Relaxed point defects in Li2MgSi2Te2Se4 (P1)

Each is one defect in a periodic cell, named by the atoms that it adds and removes. Nearby atoms may have rearranged, and its site needn't be the most stable one. Unless it was free, the lattice is the bulk crystal's, which may come from another functional.

One interstitial Te atom (Li10Mg5Se20Si10Te11, charge -1, atomic moments summing to 0.6 μB), loosely relaxed in r2SCAN:
56
Lattice="3.6854 -6.1786 6.7322 10.443 6.1583 0.0662 -10.6519 6.2052 6.6621" pbc="T T T"
Se 4.761 0.149 2.24
Se 8.308 6.44 2.341
Te 11.569 4.022 2.459
Te 4.779 4.059 2.462
Se 8.042 1.98 2.697
Se 1.118 2.157 2.694
Si 5.815 1.822 3.231
Si -1.094 1.997 3.16
Li 2.506 0.094 3.388
Li 8.844 4.26 3.529
Li 2.187 4.387 3.536
Li 5.989 6.452 3.49
Te 5.456 1.465 5.749
Te -1.362 1.969 5.749
Se 4.535 6.403 5.69
Te 2.387 -4.412 5.768
Te 2.017 8.258 5.759
Se 2.499 -0.399 5.904
Se 9.705 3.772 5.894
Se -4.483 4.378 5.888
Te 6.985 4.911 5.889
Se -8.336 5.946 5.86
Se 9.442 -0.298 6.018
Se 2.436 3.822 5.969
Se -1.058 5.983 5.984
Se 6.097 -2.115 6.077
Si 4.672 4.004 6.45
Si -2.337 4.221 6.527
Si 0.789 10.364 6.496
Si 1.383 -2.218 6.557
Si 8.269 -2.109 6.62
Mg 8.131 1.846 6.691
Mg 1.344 1.717 6.794
Mg -5.797 2.423 6.849
Mg -2.342 8.098 6.786
Mg 5.018 -4.289 6.865
Se -2.179 0.232 9.025
Te 1.42 -2.057 9.133
Se 4.936 0.269 9.111
Te -2.312 4.107 9.118
Te 4.68 4.134 9.075
Se 1.312 6.382 9.053
Se 8.135 2.207 9.252
Se 1.085 2.082 9.355
Se -5.95 2.285 9.382
Si -1.125 1.969 9.87
Si 5.95 2.08 9.876
Si 2.266 8.181 9.892
Li -1.216 -1.845 10.077
Li -4.504 0.238 10.068
Li 2.67 0.226 10.203
Li 2.129 4.282 10.187
Li -4.939 4.454 10.245
Li -0.978 6.358 10.165
Te -1.342 1.902 12.458
Se 2.276 4.198 12.737

One interstitial Li atom (Li11Mg5Se20Si10Te10, charge +1), relaxed in r2SCAN:
56
Lattice="3.6854 -6.1786 6.7322 10.443 6.1583 0.0662 -10.6519 6.2052 6.6621" pbc="T T T"
Te 1.263 -2.016 2.424
Se 8.223 6.422 2.402
Te 4.636 4.109 2.48
Se 4.795 0.192 2.58
Se 8.071 2.142 2.722
Se 1.008 2.197 2.705
Si -1.212 2.023 3.176
Si 5.869 2.027 3.24
Li 2.453 0.258 3.525
Li 2.038 4.388 3.534
Li 5.934 6.396 3.478
Li 9.092 4.358 3.557
Te 2.219 -4.191 5.774
Te 5.634 1.943 5.817
Te -1.421 1.968 5.778
Te 1.993 8.173 5.783
Se -4.622 4.071 5.912
Se -1.259 5.972 5.919
Se 2.416 -0.213 5.998
Se 2.395 4.21 6.042
Se 5.828 5.917 5.993
Se -1.228 10.404 6.022
Se 6.056 -1.991 6.077
Se 9.439 -0.179 6.055
Se 9.427 4.226 6.082
Si -2.441 4.18 6.549
Si 1.157 -1.986 6.558
Si 8.218 -1.964 6.632
Si 4.567 4.153 6.578
Si 0.934 10.362 6.578
Mg 1.298 1.986 6.776
Li -6.013 5.994 6.773
Mg 4.674 8.05 6.834
Mg -2.228 8.185 6.826
Mg 4.874 -4.139 6.876
Mg 8.333 2.016 6.858
Te 1.293 -2.032 9.149
Se -2.201 0.291 9.096
Se 4.867 0.256 9.09
Te -2.346 4.172 9.129
Se 1.203 6.465 9.078
Te 4.678 4.131 9.17
Se -5.994 2.216 9.321
Se 1.065 2.202 9.352
Se 8.104 2.159 9.433
Si -1.136 2.048 9.844
Si 5.889 2.017 9.91
Si 2.239 8.215 9.908
Li -1.295 -1.816 10.119
Li 2.562 0.248 10.125
Li -4.52 0.269 10.062
Li 2.088 4.389 10.218
Li -1.058 6.431 10.204
Li -4.903 4.307 10.252
Te -1.212 2.137 12.46
Se -4.699 -0.111 12.588

One interstitial Mg atom (Li10Mg6Se20Si10Te10, charge +2), relaxed in r2SCAN:
56
Lattice="3.6854 -6.1786 6.7322 10.443 6.1583 0.0662 -10.6519 6.2052 6.6621" pbc="T T T"
Se 8.249 6.425 2.349
Te 1.294 -2.102 2.375
Se 4.841 0.216 2.399
Te 4.745 4.134 2.429
Se 8.131 2.142 2.643
Se 1.059 2.154 2.599
Si -1.151 2.003 3.131
Si 5.932 1.971 3.093
Li 2.518 0.202 3.321
Li 2.201 4.192 3.53
Li 9.146 4.352 3.484
Li 6.028 6.393 3.538
Te 2.3 -4.244 5.738
Te -1.385 1.949 5.727
Te 5.952 2.168 5.74
Te 2.039 8.06 5.783
Se 6.13 -2.172 5.942
Se 9.511 -0.247 5.92
Se 2.372 -0.147 5.886
Se -8.174 5.885 5.878
Se -4.616 4.226 5.977
Se 2.467 4.165 6.01
Se 9.555 4.234 6.036
Se -1.164 5.938 5.965
Se 5.88 5.956 6.042
Se -1.204 10.368 6.008
Si -2.44 4.169 6.504
Si 0.974 10.298 6.517
Si 1.259 -2.062 6.555
Si 8.358 -2.036 6.583
Si 4.61 4.212 6.616
Mg -2.297 8.136 6.721
Mg 4.961 -4.407 6.788
Mg 4.769 -0.18 6.819
Mg -5.688 2.005 6.755
Mg 1.243 2.064 6.843
Mg 8.635 1.986 6.864
Se -2.14 0.228 9.008
Se 1.295 6.402 9.021
Te 1.36 -2.032 9.119
Te -2.298 4.12 9.09
Te 4.683 4.061 9.185
Se 4.877 0.144 9.326
Se -5.922 2.139 9.329
Se 8.171 2.098 9.404
Se 1.082 2.173 9.398
Si -1.144 1.987 9.852
Si 5.982 2.029 9.948
Si 2.305 8.162 9.854
Li -4.875 4.314 10.035
Li -1.012 6.394 10.042
Li -4.425 0.184 10.094
Li -1.272 -1.82 10.186
Li 2.492 0.246 10.243
Li 2.072 4.365 10.253
Te -1.358 1.933 12.465

One interstitial Mg atom (Li10Mg6Se20Si10Te10, charge +1, atomic moments summing to 0.5 μB), relaxed in r2SCAN:
56
Lattice="3.6854 -6.1786 6.7322 10.443 6.1583 0.0662 -10.6519 6.2052 6.6621" pbc="T T T"
Se 4.866 0.173 2.32
Te 4.741 4.099 2.286
Te 1.303 -2.104 2.396
Se 8.241 6.406 2.383
Se 1.063 2.147 2.607
Se 8.141 2.106 2.611
Si -1.148 1.989 3.138
Si 5.91 1.96 3.083
Li 2.586 0.201 3.306
Li 2.285 4.175 3.524
Li 9.128 4.289 3.48
Li 5.976 6.291 3.528
Te 2.309 -4.239 5.742
Te -1.376 1.963 5.732
Se 6.047 -2.13 5.846
Se 9.528 -0.138 5.82
Te 2.039 8.08 5.805
Se 2.373 -0.144 5.894
Te 5.989 2.122 5.921
Se -8.183 5.913 5.903
Se -1.201 5.962 5.948
Se 2.51 4.136 6.015
Se -4.625 4.202 5.961
Se 9.555 4.24 6.043
Se 5.884 5.921 6.05
Se -1.204 10.391 6.029
Si 1.257 -2.059 6.549
Si 8.297 -1.884 6.5
Si -2.452 4.18 6.493
Si 0.975 10.315 6.536
Mg -5.682 1.97 6.739
Si 4.652 4.154 6.668
Mg -2.334 8.163 6.726
Mg 4.983 -4.345 6.785
Mg 1.257 2.067 6.838
Mg 4.762 -0.179 6.886
Mg 8.62 2.001 6.921
Se -2.135 0.229 9.017
Se 1.319 6.38 9.029
Te 1.354 -2.048 9.118
Te -2.31 4.122 9.07
Te 4.69 4.075 9.235
Se -5.916 2.113 9.315
Se 4.865 0.116 9.398
Se 1.079 2.176 9.392
Se 8.19 2.085 9.473
Si -1.15 2.001 9.861
Si 2.314 8.15 9.854
Si 5.981 2.019 9.962
Li -4.908 4.315 9.987
Li -1.014 6.407 9.977
Li -4.406 0.188 10.12
Li -1.275 -1.822 10.185
Li 2.467 0.239 10.232
Li 2.083 4.349 10.276
Te -1.384 2.045 12.445

One interstitial Si atom (Li10Mg5Se20Si11Te10, charge +4), relaxed in r2SCAN:
56
Lattice="3.6854 -6.1786 6.7322 10.443 6.1583 0.0662 -10.6519 6.2052 6.6621" pbc="T T T"
Se 4.926 0.16 2.268
Se 8.149 6.371 2.307
Te 1.226 -2.026 2.385
Te 4.644 3.988 2.402
Se 0.998 2.146 2.641
Se 8.127 2.1 2.682
Si -1.202 1.934 2.96
Si 5.918 1.922 3.116
Li 2.605 0.199 3.276
Li 5.902 6.279 3.336
Li 9.077 4.31 3.362
Li 2.079 4.353 3.443
Te 5.685 1.84 5.746
Te 2.002 -4.15 5.757
Te -1.155 2.098 5.759
Te 1.967 8.086 5.808
Se 2.468 -0.136 5.876
Se -4.662 4.187 5.937
Se -8.308 5.961 5.916
Se 9.509 -0.404 5.982
Se 2.69 4.392 6
Se -1.156 5.828 6.014
Se 6.016 6.028 6.032
Se -1.285 10.337 5.984
Se 6.013 -2.031 6.094
Se 9.355 4.26 6.093
Si 8.2 -2.15 6.542
Si 0.883 10.329 6.53
Si 1.298 -1.862 6.61
Si -2.557 4.213 6.627
Si 4.789 4.015 6.664
Mg 4.851 -4.251 6.752
Si -2.24 -0.034 6.799
Mg 1.704 2.128 6.836
Mg -2.3 8.092 6.764
Mg 8.249 1.605 6.919
Mg -5.88 2.156 6.889
Se 1.165 6.417 9.043
Se -2.22 0.174 9.101
Se 4.874 0.235 9.052
Te 1.349 -1.993 9.177
Te -2.509 4.073 9.177
Te 4.758 4.083 9.196
Se 1.113 2.138 9.34
Se 8.139 2.065 9.434
Se -6.071 2.202 9.426
Si -1.065 2.134 9.854
Si 2.127 8.196 9.871
Si 5.922 1.936 9.955
Li -1.097 6.344 10.144
Li -1.215 -2.021 10.179
Li -4.703 0.257 10.205
Li 2.083 4.405 10.219
Li 2.676 0.244 10.263
Li -5.115 4.375 10.302
Te -1.38 1.804 12.389

One interstitial Si atom (Li10Mg5Se20Si11Te10, charge +3, atomic moments summing to 0.6 μB), loosely relaxed in r2SCAN:
56
Lattice="3.6854 -6.1786 6.7322 10.443 6.1583 0.0662 -10.6519 6.2052 6.6621" pbc="T T T"
Se 4.917 0.184 2.276
Te 1.243 -2.057 2.394
Te 4.645 4.037 2.422
Se 8.178 6.412 2.432
Se 1.046 2.133 2.584
Se 8.107 2.132 2.73
Si -1.144 1.986 3.045
Si 5.889 1.951 3.144
Li 2.595 0.187 3.276
Li 9.111 4.323 3.43
Li 5.884 6.329 3.386
Li 2.057 4.332 3.45
Te -1.054 2.229 5.718
Te 2.11 -4.241 5.769
Se 2.436 -0.218 5.847
Te 5.645 1.89 5.759
Te 1.958 8.103 5.782
Se -4.616 4.146 5.929
Se -8.269 5.935 5.898
Se 9.491 -0.359 5.984
Se 2.523 4.277 6.008
Se -1.222 5.976 6.045
Se 5.83 5.989 6.001
Se -1.278 10.397 6.001
Se 6.02 -2.016 6.062
Se 9.417 4.108 6.084
Si 0.893 10.334 6.537
Si 8.198 -2.108 6.559
Si 1.292 -1.971 6.581
Si 4.65 4.055 6.631
Si -2.496 4.232 6.591
Mg 4.909 -4.261 6.719
Si -2.246 -0.044 6.753
Mg -5.858 2.092 6.842
Mg -2.354 8.193 6.811
Mg 8.268 1.707 6.871
Mg 1.658 2.014 6.855
Se 1.186 6.406 9.044
Te 1.382 -2.003 9.14
Se 4.852 0.234 9.061
Se -2.201 0.132 9.167
Te -2.46 4.059 9.153
Te 4.71 4.091 9.179
Se 1.1 2.114 9.366
Se 8.113 2.095 9.403
Se -6.04 2.186 9.388
Si 5.901 1.957 9.929
Si -1.09 2.069 9.858
Si 2.168 8.172 9.882
Li -1.098 6.346 10.134
Li -1.166 -2.027 10.176
Li -4.651 0.237 10.175
Li 2.069 4.374 10.222
Li 2.66 0.253 10.281
Li -5.069 4.372 10.254
Te -1.384 1.87 12.411

Se in place of one Li atom (Li9Mg5Se21Si10Te10, charge +1), loosely relaxed in r2SCAN:
55
Lattice="3.6854 -6.1786 6.7322 10.443 6.1583 0.0662 -10.6519 6.2052 6.6621" pbc="T T T"
Se 0.93 2.451 2.443
Te 4.631 4.113 2.434
Se 8.278 6.376 2.356
Se 4.591 0.225 2.618
Se 7.996 1.984 2.62
Si -1.21 2.016 3.095
Si 5.845 2.071 3.276
Li 9.135 4.216 3.399
Li 5.977 6.372 3.441
Li 2.083 4.432 3.576
Se 2.645 0.725 3.945
Te 2.252 -4.283 5.692
Te -1.355 1.947 5.702
Te 2.017 8.088 5.733
Te 5.714 1.983 5.831
Se -8.242 5.883 5.881
Se -1.198 5.919 5.913
Se 6.055 -2.042 5.993
Se 9.465 -0.25 6.013
Se -4.627 4.203 6.039
Se 9.506 4.201 5.951
Se 5.863 5.932 5.962
Se -1.244 10.34 5.98
Se 2.431 4.225 6.062
Se 2.599 -0.256 6.274
Si 1.197 -2.12 6.511
Si -2.435 4.147 6.515
Si 0.934 10.262 6.523
Si 8.225 -2.039 6.553
Si 4.607 4.183 6.591
Mg 4.97 -4.308 6.658
Mg -5.726 1.945 6.718
Mg -2.33 8.116 6.683
Mg 8.434 1.992 6.827
Mg 1.312 2.057 6.853
Se -2.183 0.219 9.014
Se 4.934 0.23 9.033
Se 1.191 6.281 9.049
Te 1.223 -2.064 9.095
Te -2.345 4.096 9.111
Te 1.074 10.189 9.075
Te 4.715 4.093 9.167
Se -6.001 2.054 9.288
Se 1.054 2.112 9.409
Se 8.168 2.161 9.399
Si 2.212 8.067 9.803
Si -1.169 1.961 9.869
Si 5.95 1.986 9.885
Li -4.458 0.18 10.11
Li 2.628 0.178 10.119
Li -4.952 4.173 10.156
Li 2.118 4.283 10.216
Li -1.054 6.335 10.162
Li -1.355 -1.8 10.252
Te -1.372 1.951 12.478

Se in place of one Li atom (Li9Mg5Se21Si10Te10, charge +3), loosely relaxed in r2SCAN:
55
Lattice="3.6854 -6.1786 6.7322 10.443 6.1583 0.0662 -10.6519 6.2052 6.6621" pbc="T T T"
Se 8.248 6.414 2.276
Se 4.724 0.095 2.436
Te 4.489 4.038 2.428
Te 11.593 3.866 2.48
Se 7.912 2.045 2.604
Se 0.926 2.396 2.572
Si -1.26 2.013 3.139
Si 5.752 2.026 3.238
Li 5.89 6.308 3.352
Li 8.825 4.314 3.54
Se 2.62 0.426 3.648
Li 1.983 4.493 3.679
Te -1.393 1.901 5.72
Te 2.077 8.106 5.71
Te 2.338 -4.414 5.846
Te 5.57 1.89 5.798
Se -1.142 5.918 5.918
Se 5.88 5.859 5.882
Se 6.05 -1.993 5.966
Se 9.466 4.043 5.987
Se -4.586 4.219 6.036
Se -8.149 5.943 6.001
Se 2.51 -0.41 6.09
Se 9.487 -0.291 6.075
Se -1.183 10.349 6.056
Se 2.379 4.234 6.166
Si 1.025 10.308 6.423
Si -2.395 4.147 6.515
Si 1.142 -2.225 6.561
Si 8.213 -2.074 6.554
Mg -5.628 1.923 6.598
Si 4.591 4.155 6.565
Mg -2.353 8.073 6.669
Mg 5.052 -4.215 6.773
Mg 1.311 1.965 6.787
Mg 8.307 1.875 6.854
Se 0.794 7.355 8.902
Se -2.188 0.253 8.951
Se 4.943 0.263 9.006
Te 1.277 -2.023 9.114
Te -2.181 4.157 9.099
Te 4.79 4.156 9.15
Se -5.869 2.013 9.256
Se 1.085 2.029 9.36
Se 8.183 2.177 9.408
Si -1.139 1.957 9.844
Si 5.97 2.015 9.855
Li 2.687 0.197 10.144
Li -4.763 4.154 10.125
Si 2.5 8.303 10.082
Li -1.325 -1.756 10.222
Li -4.329 0.172 10.218
Li 2.267 4.013 10.256
Li -1.252 6.49 10.317
Te -1.364 1.937 12.442

Se in place of one Li atom (Li9Mg5Se21Si10Te10, charge -1), loosely relaxed in r2SCAN:
55
Lattice="3.6854 -6.1786 6.7322 10.443 6.1583 0.0662 -10.6519 6.2052 6.6621" pbc="T T T"
Te 1.278 -2.072 2.399
Se 4.986 0.11 2.39
Te 4.474 3.886 2.392
Se 8.124 6.33 2.424
Se 0.996 2.055 2.682
Se 8.165 2.158 2.677
Si -1.197 1.901 3.127
Si 5.944 1.957 3.118
Li 2.621 0.179 3.353
Li 5.754 6.18 3.376
Li 9.149 4.336 3.557
Se 1.876 5.369 4.095
Te -1.395 1.95 5.742
Te 5.691 1.944 5.725
Te 1.854 8.058 5.706
Te 2.272 -4.235 5.754
Se 2.404 -0.276 5.901
Se 5.81 5.939 5.903
Se -8.259 6.04 5.918
Se 6.054 -2.039 5.995
Se 9.458 -0.288 6.002
Se -4.686 4.112 5.97
Se -1.343 5.939 6.005
Se 9.455 4.114 6.079
Se 2.455 4.119 6.33
Si 1.193 -2.058 6.539
Si -2.518 4.113 6.542
Si 0.958 10.375 6.509
Si 8.231 -2.092 6.567
Si 4.687 4.143 6.628
Mg 4.59 8.053 6.715
Mg 1.285 1.856 6.802
Mg 8.354 1.893 6.837
Mg -2.318 8.21 6.764
Mg 4.949 -4.207 6.874
Se 4.784 0.506 8.724
Te 1.36 -2.098 9.127
Se -2.136 0.185 9.063
Te -2.297 4.039 9.127
Se 1.202 6.39 9.095
Se -6.01 2.147 9.234
Te 4.855 4.263 9.189
Se 1.156 2.019 9.388
Se 8.133 2.092 9.416
Si -1.063 1.929 9.86
Si 5.905 2.042 9.877
Si 2.237 8.162 9.876
Li 2.197 4.285 10.148
Li -1.085 6.36 10.142
Li -1.236 -1.89 10.167
Li -4.389 0.372 10.172
Li -4.879 4.238 10.166
Li 2.812 0.03 10.255
Te -1.305 1.944 12.444
Se 2.447 4.244 12.711

Se in place of one Li atom (Li9Mg5Se21Si10Te10, charge -3), loosely relaxed in r2SCAN:
55
Lattice="3.6854 -6.1786 6.7322 10.443 6.1583 0.0662 -10.6519 6.2052 6.6621" pbc="T T T"
Te 4.476 4.049 2.235
Te 1.646 -1.861 2.356
Se 4.162 -0.052 2.354
Se 8.116 6.376 2.468
Se 0.937 2.006 2.73
Se 9.085 2.414 2.73
Si -1.27 1.995 3.154
Li 5.771 6.152 3.437
Si 6.819 2.875 3.518
Li 2.051 4.194 3.5
Li 9.525 4.649 3.652
Te 2.19 -4.228 5.794
Se 2.199 -0.311 5.809
Te -1.47 1.964 5.767
Te 1.92 8.123 5.809
Se 5.848 -2.051 5.903
Se 9.237 -0.18 5.854
Te 5.448 1.818 5.925
Se -4.759 4.102 5.991
Se 2.312 4.111 6.049
Se 5.656 5.86 5.995
Se -1.444 5.968 5.981
Se -1.383 10.204 6.044
Se 9.306 4.123 6.155
Si 8.015 -1.95 6.52
Si -2.585 4.127 6.542
Si 1.05 -2.04 6.571
Si 4.495 4.005 6.612
Si 0.793 10.314 6.576
Mg 1.258 1.875 6.738
Mg 8.104 1.912 6.839
Mg 4.909 -4.224 6.906
Mg 4.598 8.049 6.854
Mg -2.55 8.054 7.116
Se -2.208 0.133 9.068
Te -2.415 4.038 9.118
Se 1.344 6.381 9.097
Se -4.227 7.012 9.059
Te 1.201 -2.072 9.167
Te 4.587 4.026 9.208
Se 4.704 0.109 9.253
Se 0.99 2.125 9.321
Se 7.999 2.044 9.443
Se -5.933 2.096 9.356
Si -1.218 1.931 9.872
Si 5.782 1.896 9.947
Si 2.282 8.204 9.915
Li -4.536 0.112 10.028
Li -1.031 6.324 10.028
Li -5.128 4.426 10.071
Li -1.382 -1.952 10.215
Li 2.413 0.216 10.235
Li 2.048 4.284 10.298
Te -1.452 2.056 12.429
Se -4.894 -0.202 12.476

Se in place of one Li atom (Li9Mg5Se21Si10Te10, charge +2, atomic moments summing to 0.6 μB), loosely relaxed in r2SCAN:
55
Lattice="3.6854 -6.1786 6.7322 10.443 6.1583 0.0662 -10.6519 6.2052 6.6621" pbc="T T T"
Se 8.236 6.391 2.331
Te 11.646 3.992 2.432
Te 4.61 4.101 2.437
Se 4.703 0.183 2.505
Se 0.939 2.368 2.49
Se 7.993 1.992 2.621
Si -1.233 1.997 3.124
Si 5.839 2.071 3.268
Li 5.937 6.378 3.442
Li 8.994 4.262 3.463
Li 2.056 4.431 3.562
Se 2.649 0.528 3.772
Te 2.28 -4.317 5.732
Te -1.381 1.909 5.719
Te 2.024 8.081 5.739
Te 5.652 1.931 5.823
Se -8.185 5.908 5.904
Se -1.175 5.9 5.917
Se 6.06 -2.007 6.024
Se 9.486 -0.263 6.021
Se 9.48 4.139 5.981
Se -4.62 4.202 6.037
Se 2.401 4.181 6.049
Se 5.848 5.898 5.96
Se -1.216 10.346 6.033
Se 2.539 -0.318 6.199
Si 1.164 -2.167 6.543
Si -2.43 4.136 6.514
Si 0.979 10.291 6.462
Si 8.238 -2.046 6.559
Si 4.581 4.158 6.589
Mg 5.005 -4.274 6.669
Mg -5.698 1.939 6.701
Mg -2.332 8.085 6.674
Mg 8.379 1.933 6.836
Mg 1.286 2.016 6.866
Se -2.144 0.224 8.993
Se 4.915 0.253 9.027
Se 1.18 6.494 8.976
Te 1.262 -2.053 9.113
Te -2.294 4.111 9.104
Te 4.68 4.118 9.17
Se -5.936 2.125 9.298
Se 1.079 2.151 9.429
Se 8.143 2.177 9.398
Si -1.147 1.967 9.87
Si 5.929 2.012 9.88
Si 2.32 8.143 9.884
Li -4.414 0.181 10.096
Li 2.633 0.213 10.139
Li -4.855 4.219 10.188
Li 2.05 4.385 10.217
Li -1.065 6.361 10.186
Li -1.34 -1.797 10.251
Te -1.37 1.944 12.475

Se in place of one Li atom (Li9Mg5Se21Si10Te10, charge -2, atomic moments summing to 0.5 μB), loosely relaxed in r2SCAN:
55
Lattice="3.6854 -6.1786 6.7322 10.443 6.1583 0.0662 -10.6519 6.2052 6.6621" pbc="T T T"
Se 3.827 -0.442 2.322
Te 4.693 4.055 2.254
Te 1.453 -1.93 2.388
Se 8.109 6.481 2.454
Se 0.954 2.011 2.71
Se 8.634 2.632 2.867
Si -1.243 2.075 3.163
Si 6.397 2.43 3.406
Li 2.164 4.151 3.452
Li 5.801 6.282 3.467
Li 9.448 4.812 3.762
Te 2.199 -4.202 5.805
Se 2.229 -0.26 5.785
Se 9.316 -0.182 5.834
Te -1.436 2.027 5.775
Te 1.94 8.093 5.796
Se 5.876 -2.062 5.936
Te 5.632 1.8 5.935
Se -4.733 4.138 6.018
Se 2.406 4.093 5.994
Se 5.751 5.868 5.988
Se -1.359 10.198 6.032
Se -1.415 6.025 6.05
Se 9.363 4.168 6.219
Si 8.067 -1.952 6.465
Si 0.815 10.293 6.535
Si 1.115 -1.98 6.597
Si 4.575 4.026 6.58
Si -2.559 4.17 6.577
Mg 1.28 1.897 6.75
Mg 4.635 8.065 6.826
Mg 4.917 -4.267 6.885
Mg 8.297 1.925 6.893
Mg -2.586 8.107 7.109
Se -4.479 6.708 8.905
Se -2.175 0.15 9.062
Te -2.395 4.022 9.147
Se 1.15 6.433 9.119
Te 1.267 -1.977 9.191
Se 4.815 0.093 9.215
Te 4.609 4.001 9.173
Se -6.001 2.011 9.334
Se 1.049 2.129 9.328
Se 8.061 2.094 9.476
Si -1.161 1.937 9.854
Si 5.84 1.896 9.941
Si 2.229 8.177 9.923
Li -4.51 0.089 10.004
Li -1.222 6.479 10.029
Li -5.176 4.314 10.101
Li -1.322 -1.89 10.24
Li 2.532 0.261 10.279
Li 2.01 4.334 10.262
Te -1.441 2.04 12.416
Se -4.852 -0.239 12.456

Se in place of one Mg atom (Li10Mg4Se21Si10Te10, charge +2), loosely relaxed in r2SCAN:
55
Lattice="3.6854 -6.1786 6.7322 10.443 6.1583 0.0662 -10.6519 6.2052 6.6621" pbc="T T T"
Se 4.872 0.209 2.343
Se 8.193 6.417 2.322
Te 1.226 -2.062 2.435
Te 4.661 4.089 2.475
Se 1.004 2.168 2.687
Se 8.076 2.161 2.686
Si -1.289 2.009 3.142
Si 5.88 1.964 3.202
Li 2.612 0.155 3.409
Li 9.055 4.354 3.508
Li 2.087 4.454 3.527
Li 5.922 6.385 3.481
Te -1.324 1.949 5.727
Te 2.199 -4.271 5.757
Te 5.639 1.931 5.791
Te 2.037 8.172 5.788
Se 2.45 -0.256 5.934
Se -8.293 5.907 5.944
Se 9.347 -0.267 5.955
Se 9.532 3.988 5.988
Se -4.599 4.16 5.95
Se 2.407 4.176 6.036
Se -1.192 5.946 5.971
Se 5.84 5.912 5.981
Se -1.311 10.342 6.021
Se 6.038 -1.929 6.126
Si -2.435 4.161 6.517
Si 1.218 -2.005 6.578
Si 4.587 4.149 6.579
Si 0.835 10.27 6.594
Si 8.291 -2.105 6.651
Mg -5.677 1.956 6.747
Se 4.983 -4.177 6.84
Mg 1.378 1.945 6.829
Mg -2.388 8.089 6.779
Mg 8.292 1.9 6.902
Se -2.173 0.247 8.988
Te 1.317 -2.003 9.147
Se 4.857 0.275 9.076
Te -2.334 4.115 9.107
Se 1.21 6.421 9.15
Te 4.7 4.139 9.171
Se -5.962 2.197 9.335
Se 1.073 2.139 9.388
Se 8.116 2.155 9.448
Si -1.145 1.995 9.84
Si 2.275 8.198 9.843
Si 5.897 2.021 9.908
Li -4.45 0.261 10.074
Li -1.133 6.413 10.104
Li -1.303 -1.806 10.166
Li 2.607 0.256 10.215
Li 2.115 4.309 10.216
Li -4.93 4.363 10.152
Te -1.419 1.894 12.448

Se in place of one Mg atom (Li10Mg4Se21Si10Te10, charge +4), loosely relaxed in r2SCAN:
55
Lattice="3.6854 -6.1786 6.7322 10.443 6.1583 0.0662 -10.6519 6.2052 6.6621" pbc="T T T"
Se 4.886 0.214 2.326
Se 8.093 6.497 2.288
Te 1.162 -1.975 2.397
Te 4.647 4.064 2.487
Se 8.077 2.194 2.71
Se 0.985 2.123 2.82
Si -1.306 2.007 3.155
Si 5.882 1.961 3.22
Li 2.648 0.145 3.435
Li 8.952 4.429 3.439
Li 2.048 4.468 3.54
Li 5.848 6.437 3.496
Te 12.228 1.909 5.745
Te -1.205 1.952 5.75
Se 8.931 -0.452 5.802
Te 5.571 1.949 5.797
Se 9.966 3.309 5.828
Te 2.075 8.339 5.773
Se -4.526 4.112 5.925
Se 2.51 -0.193 5.976
Se 5.908 5.939 5.965
Se -8.191 5.964 5.976
Se -1.129 5.95 6.002
Se 5.991 -2.404 6.15
Se 2.428 4.307 6.051
Si -2.383 4.17 6.548
Si 4.609 4.213 6.572
Si 0.798 10.367 6.583
Si 8.271 -2.365 6.71
Si 1.434 -1.935 6.773
Mg -5.629 1.951 6.794
Mg -2.295 8.136 6.798
Se 4.943 -4.42 6.905
Mg 1.509 2.059 6.883
Mg 8.099 1.623 7.033
Se -2.159 0.326 8.897
Se 4.943 0.335 9.047
Se 1.122 6.459 9.013
Te -2.36 4.124 9.125
Te 4.691 4.199 9.165
Te 1.388 -1.904 9.284
Se -6.074 2.215 9.368
Se 1.122 2.176 9.419
Se 8.148 2.264 9.465
Si 2.143 8.235 9.745
Si -1.098 2.039 9.833
Si 5.921 2.11 9.893
Li -4.457 0.341 10.015
Li -1.166 6.401 10.013
Li -1.282 -1.7 10.147
Li -4.976 4.345 10.116
Li 2.084 4.407 10.16
Li 2.734 0.368 10.27
Te -1.316 1.748 12.438
Se 2.357 4.275 12.714

Se in place of one Mg atom (Li10Mg4Se21Si10Te10, charge -2), loosely relaxed in r2SCAN:
55
Lattice="3.6854 -6.1786 6.7322 10.443 6.1583 0.0662 -10.6519 6.2052 6.6621" pbc="T T T"
Si -0.837 1.867 2.286
Se 4.888 0.245 2.414
Se 8.316 6.24 2.39
Te 4.834 4.183 2.452
Se 8.145 2.106 2.7
Si 5.92 2.012 3.208
Li 2.591 0.133 3.427
Se 1.073 2.136 3.43
Li 2.207 4.37 3.408
Li 9.227 4.253 3.532
Li 6.117 6.477 3.604
Te 12.35 1.942 5.708
Te -1.736 2.023 5.788
Te 5.674 1.964 5.806
Se -8.02 5.656 5.751
Te 2.006 7.886 5.812
Se -1.339 5.967 5.932
Se -1.125 10.287 5.898
Se 2.387 -0.254 5.999
Se 9.671 -0.095 6.046
Se 2.459 4.177 5.99
Se 6.221 -1.671 6.124
Se 9.309 4.26 6.059
Se 5.843 5.965 6.098
Se -4.768 4.343 6.174
Mg 1.014 1.977 6.376
Si 1.077 10.217 6.397
Si 8.336 -1.847 6.547
Si 1.034 -1.926 6.571
Si 4.598 4.149 6.596
Si -2.552 4.165 6.604
Mg -5.716 2.032 6.791
Mg -2.32 8.175 6.768
Mg 8.362 1.984 6.862
Se 4.023 -4.107 7.065
Te -9.34 4.104 8.968
Te 1.237 -2.295 9.108
Se -2.132 0.204 9.141
Se 4.805 0.195 9.094
Se 1.053 2.124 9.124
Se 1.255 6.379 9.097
Te 4.748 4.073 9.185
Te -2.35 4.151 9.197
Se -5.928 2.187 9.423
Se 8.111 2.093 9.459
Si -1.099 2.019 9.827
Si 2.292 8.182 9.809
Si 5.886 1.901 9.956
Li 2.441 0.122 10.097
Li -4.447 0.188 10.127
Li 2.145 4.205 10.118
Li -1.055 6.376 10.186
Li -4.875 4.426 10.324
Li -1.457 -1.838 10.42
Te -1.294 2.111 12.433
